Relaxed structures from a DFT study of a free-standing (-101) film of 8 cation layers cut from monoclinic (P21/c) Hf0.5Zr0.5O2; Hf and Zr in alternate planes, with 3 HCl taken up on each face per 35 Å² cell

They can include metastable forms, forms that only their symmetry keeps from distorting, and reference structures, such as a clean host or a free molecule. Many lattices were held, and may come from another functional. Learned potentials proposed many of the starting structures, and made any amorphous part.

A film (6 Cl, 6 H, 8 Hf, 32 O and 8 Zr atoms), relaxed in r2SCAN+rVV10:
60
Lattice="5.2088 0 0 0 6.7262 0 0 0 32.6" pbc="T T F"
Cl 1.721 0.299 7.024
H 4.29 2.589 7.016
H 3.424 1.252 7.083
Cl 4.236 4.622 7.154
O 4.314 1.642 7.287
Cl 1.591 3.213 8.301
H 3.189 6.462 8.558
Hf 0.327 1.077 9.009
O 3.791 6.439 9.341
Zr 4.95 4.456 9.524
O 1.045 5.961 9.547
O 4.341 2.506 10.002
O 1.655 1.38 10.528
Zr 2.347 6.15 11.129
O 1.347 4.127 11.271
O 3.894 4.652 11.35
Hf 2.872 2.671 11.513
O 3.604 0.772 12.076
O 0.96 6.307 12.571
Hf 0.236 4.369 13.051
O 1.292 2.396 13.207
O 3.94 2.912 13.376
Zr 4.986 0.92 13.581
O 4.217 5.693 14.09
O 1.63 4.559 14.507
Zr 2.375 2.624 15.04
O 1.334 0.632 15.223
O 3.879 1.126 15.403
Hf 2.826 5.874 15.556
O 3.531 3.954 16.121
O 0.925 2.786 16.476
Hf 0.22 0.867 17.04
O 1.275 5.613 17.194
O 3.938 6.108 17.374
Zr 4.978 4.116 17.557
O 4.233 2.181 18.089
O 1.61 1.046 18.508
Zr 2.379 5.819 19.016
O 1.334 3.828 19.221
O 3.895 4.343 19.39
Hf 2.839 2.371 19.545
O 3.564 0.433 20.024
O 0.997 5.968 20.521
Hf 0.265 4.069 21.083
O 1.286 2.087 21.247
O 3.948 2.612 21.325
Zr 4.948 0.59 21.467
O 4.256 5.359 22.068
O 1.731 4.233 22.597
O 3.643 0.776 23.046
Zr 2.341 2.282 23.074
O 1.182 0.301 23.258
Hf 2.928 5.661 23.587
H 0.579 0.277 24.04
Cl 4.194 3.525 24.291
O 1.71 5.096 25.312
Cl 1.632 2.118 25.447
H 0.82 5.485 25.515
H 1.687 4.15 25.584
Cl 4.324 6.442 25.569

A film (6 Cl, 6 H, 8 Hf, 32 O and 8 Zr atoms), relaxed in r2SCAN+rVV10:
60
Lattice="5.2088 0 0 0 6.7262 0 0 0 34.1" pbc="T T F"
Cl 1.736 0.282 7.026
H 4.302 2.572 7.023
H 3.438 1.234 7.089
Cl 4.248 4.605 7.161
O 4.328 1.626 7.293
Cl 1.605 3.197 8.303
H 3.205 6.444 8.565
Hf 0.345 1.062 9.013
O 3.808 6.422 9.347
Zr 4.966 4.439 9.531
O 1.059 5.946 9.551
O 4.361 2.488 10.012
O 1.679 1.365 10.528
Zr 2.364 6.133 11.132
O 1.367 4.111 11.272
O 3.912 4.636 11.36
Hf 2.889 2.653 11.523
O 3.611 0.752 12.099
O 0.967 6.293 12.562
Hf 0.26 4.354 13.058
O 1.314 2.384 13.207
O 3.965 2.895 13.389
Zr 5.013 0.903 13.59
O 4.262 5.673 14.123
O 1.68 4.552 14.491
Zr 2.406 2.612 15.041
O 1.369 0.621 15.215
O 3.907 1.111 15.421
Hf 2.85 5.858 15.575
O 3.531 3.934 16.162
O 0.92 2.783 16.439
Hf 0.248 0.855 17.033
O 1.301 5.615 17.188
O 3.973 6.095 17.402
Zr 5.023 4.106 17.565
O 4.314 2.16 18.142
O 1.701 1.055 18.444
Zr 2.419 5.836 19.033
O 1.371 3.851 19.185
O 3.916 4.317 19.415
Hf 2.852 2.355 19.541
O 3.528 0.444 20.128
O 0.954 5.979 20.468
Hf 0.243 4.09 21.032
O 1.276 2.16 21.144
O 3.932 2.593 21.414
Zr 5.005 0.592 21.591
O 4.228 5.374 22.051
O 1.649 4.224 22.604
Zr 2.428 2.222 22.946
O 1.381 0.414 23.005
O 3.843 0.785 23.334
Hf 2.771 5.714 23.444
Cl 4.052 3.683 24.437
O 1.538 2.273 24.994
H 0.811 1.718 25.335
H 1.619 3.055 25.561
Cl 2.004 5.778 25.779
H 3.599 0.377 26.554
Cl 4.456 1.208 27.077

A film (6 Cl, 6 H, 8 Hf, 32 O and 8 Zr atoms), relaxed in r2SCAN+rVV10:
60
Lattice="5.2088 0 0 0 6.7262 0 0 0 33.7" pbc="T T F"
H 4.751 1.448 6.978
Cl 1.647 0.352 7.505
H 3.333 1.359 7.675
Cl 4.215 4.678 7.724
O 4.291 1.573 7.818
Cl 1.589 3.209 8.855
H 3.232 6.433 9.108
Hf 0.316 1.079 9.585
O 3.779 6.456 9.922
Zr 4.934 4.452 10.035
O 1.047 5.956 10.077
O 4.314 2.495 10.52
O 1.636 1.374 11.093
Zr 2.337 6.135 11.678
O 1.344 4.122 11.825
O 3.889 4.638 11.884
Hf 2.864 2.669 12.063
O 3.599 0.766 12.618
O 0.952 6.301 13.121
Hf 0.226 4.364 13.597
O 1.283 2.39 13.757
O 3.929 2.907 13.922
Zr 4.975 0.913 14.128
O 4.201 5.688 14.631
O 1.615 4.554 15.059
Zr 2.364 2.619 15.59
O 1.323 0.627 15.775
O 3.87 1.121 15.95
Hf 2.816 5.869 16.105
O 3.525 3.95 16.665
O 0.92 2.78 17.031
Hf 0.211 0.862 17.592
O 1.266 5.609 17.747
O 3.927 6.104 17.923
Zr 4.968 4.112 18.107
O 4.219 2.177 18.637
O 1.595 1.042 19.067
Zr 2.37 5.817 19.57
O 1.325 3.824 19.776
O 3.887 4.34 19.94
Hf 2.831 2.366 20.1
O 3.558 0.429 20.574
O 0.996 5.964 21.08
Hf 0.259 4.061 21.634
O 1.285 2.092 21.814
O 3.948 2.608 21.872
Zr 4.942 0.595 22.019
O 4.241 5.357 22.603
O 1.709 4.235 23.18
O 3.649 0.772 23.618
Zr 2.329 2.277 23.663
O 1.174 0.275 23.777
Hf 2.921 5.65 24.112
H 0.626 0.295 24.591
Cl 4.199 3.52 24.837
O 1.693 5.159 25.883
Cl 1.617 2.055 25.977
H 0.734 5.363 26.022
Cl 4.256 6.379 26.188
H 2.151 5.299 26.722

A film (6 Cl, 6 H, 8 Hf, 32 O and 8 Zr atoms), relaxed in r2SCAN+rVV10:
60
Lattice="5.2088 0 0 0 6.7262 0 0 0 33.1" pbc="T T F"
Cl 1.196 0.327 6.994
H 3.049 1.008 7.46
H 3.693 2.461 7.548
Cl 3.791 4.681 7.713
O 3.824 1.525 7.796
Cl 1.218 3.13 8.355
H 1.879 5.653 8.668
Hf 0.172 0.999 9.233
O 1.336 5.823 9.471
Zr 4.924 4.425 9.922
O 4.114 6.369 10.038
O 4.263 2.486 10.331
O 1.625 1.302 10.696
Zr 2.395 6.132 11.359
O 1.282 4.122 11.454
Hf 2.779 2.608 11.807
O 3.8 4.539 11.755
O 3.419 0.728 12.51
O 0.826 6.284 12.693
Hf 0.195 4.348 13.316
O 1.252 2.394 13.431
O 3.931 2.858 13.688
Zr 4.981 0.884 13.851
O 4.307 5.648 14.471
O 1.711 4.567 14.664
Zr 2.377 2.613 15.283
O 1.331 0.627 15.437
O 3.854 1.099 15.694
Hf 2.803 5.856 15.831
O 3.425 3.92 16.475
O 0.82 2.799 16.623
Hf 0.198 0.863 17.268
O 1.25 5.621 17.405
O 3.935 6.093 17.662
Zr 4.981 4.106 17.816
O 4.316 2.153 18.436
O 1.702 1.072 18.627
Zr 2.376 5.835 19.248
O 1.326 3.862 19.411
O 3.855 4.325 19.668
Hf 2.799 2.371 19.782
O 3.429 0.436 20.406
O 0.812 5.992 20.587
O 1.193 2.181 21.343
Hf 0.173 4.113 21.291
O 3.884 2.598 21.646
Zr 4.998 0.588 21.74
O 4.228 5.418 22.403
O 1.656 4.234 22.768
O 1.509 0.351 23.059
Zr 2.318 2.295 23.176
O 3.939 0.897 23.628
Hf 2.776 5.722 23.867
H 4.481 1.066 24.432
Cl 3.823 3.592 24.741
O 1.216 5.195 25.3
Cl 1.19 2.04 25.389
H 1.081 4.26 25.545
H 0.446 5.716 25.641
Cl 3.793 6.394 26.106

A film (6 Cl, 6 H, 8 Hf, 32 O and 8 Zr atoms), relaxed in r2SCAN+rVV10:
60
Lattice="5.2088 0 0 0 6.7262 0 0 0 34.3" pbc="T T F"
Cl 1.795 5.498 6.985
H 0.939 6.33 7.507
Cl 4.548 0.922 8.301
H 4.162 3.655 8.52
H 3.373 5.001 8.758
O 4.091 4.433 9.093
Cl 1.402 3.016 9.621
Hf 0.139 0.985 10.626
O 1.209 5.912 10.733
Zr 5.003 4.476 11.131
O 3.959 6.286 11.078
O 4.231 2.471 11.481
O 1.605 1.327 12.01
Zr 2.37 6.105 12.481
O 1.303 4.106 12.652
O 3.85 4.536 12.934
Hf 2.816 2.607 13.044
O 3.509 0.713 13.627
O 0.868 6.258 13.918
Hf 0.219 4.344 14.529
O 1.277 2.384 14.646
O 3.948 2.846 14.894
Zr 4.997 0.862 15.04
O 4.312 5.635 15.666
O 1.722 4.549 15.887
Zr 2.392 2.596 16.498
O 1.35 0.611 16.646
O 3.875 1.083 16.891
Hf 2.819 5.844 17.039
O 3.448 3.907 17.681
O 0.839 2.783 17.837
Hf 0.216 0.847 18.473
O 1.266 5.605 18.614
O 3.951 6.08 18.869
Zr 4.999 4.091 19.026
O 4.332 2.137 19.642
O 1.72 1.057 19.833
Zr 2.394 5.82 20.455
O 1.345 3.847 20.617
O 3.873 4.31 20.875
Hf 2.816 2.355 20.988
O 3.444 0.421 21.615
O 0.825 5.978 21.788
O 1.209 2.167 22.546
Hf 0.19 4.099 22.496
Zr 5.017 0.574 22.945
O 3.902 2.584 22.851
O 4.249 5.403 23.612
O 1.677 4.22 23.968
O 1.531 0.338 24.258
Zr 2.337 2.282 24.377
O 3.958 0.884 24.834
Hf 2.793 5.709 25.071
H 4.506 1.062 25.632
Cl 3.823 3.577 25.959
O 1.213 5.187 26.485
Cl 1.19 2.025 26.583
H 1.074 4.252 26.733
H 0.455 5.713 26.842
Cl 3.79 6.383 27.315

A film (6 Cl, 6 H, 8 Hf, 32 O and 8 Zr atoms), relaxed in r2SCAN+rVV10:
60
Lattice="5.2088 0 0 0 6.7262 0 0 0 34" pbc="T T F"
Cl 1.975 5.78 7.022
H 2.823 0.016 7.296
Cl 4.401 1.211 7.99
H 4.185 3.504 8.29
H 3.337 4.826 8.428
O 4.133 4.36 8.758
Cl 1.446 3.021 9.312
Hf 0.129 1.007 10.287
O 1.196 5.937 10.4
O 3.944 6.304 10.707
Zr 4.998 4.497 10.789
O 4.24 2.485 11.162
O 1.588 1.345 11.68
Zr 2.364 6.126 12.139
O 1.301 4.127 12.316
O 3.846 4.563 12.588
Hf 2.809 2.628 12.704
O 3.506 0.731 13.279
O 0.867 6.276 13.582
Hf 0.213 4.364 14.188
O 1.27 2.404 14.309
O 3.939 2.867 14.55
Zr 4.989 0.881 14.698
O 4.299 5.656 15.319
O 1.708 4.568 15.553
Zr 2.382 2.617 16.161
O 1.341 0.631 16.308
O 3.867 1.103 16.55
Hf 2.812 5.864 16.699
O 3.446 3.929 17.336
O 0.836 2.803 17.505
Hf 0.207 0.868 18.135
O 1.259 5.626 18.276
O 3.942 6.101 18.53
Zr 4.99 4.113 18.689
O 4.318 2.158 19.299
O 1.706 1.076 19.501
Zr 2.385 5.842 20.118
O 1.336 3.867 20.281
O 3.865 4.331 20.538
Hf 2.807 2.376 20.651
O 3.44 0.441 21.274
O 0.822 5.996 21.457
O 1.202 2.186 22.212
Hf 0.183 4.118 22.161
O 3.894 2.604 22.514
Zr 5.009 0.593 22.609
O 4.239 5.423 23.273
O 1.667 4.238 23.636
O 1.522 0.357 23.925
Zr 2.329 2.3 24.044
O 3.95 0.902 24.498
Hf 2.786 5.728 24.736
H 4.496 1.076 25.299
Cl 3.827 3.597 25.615
O 1.218 5.203 26.162
Cl 1.194 2.045 26.254
H 1.082 4.268 26.408
H 0.453 5.725 26.509
Cl 3.795 6.398 26.978
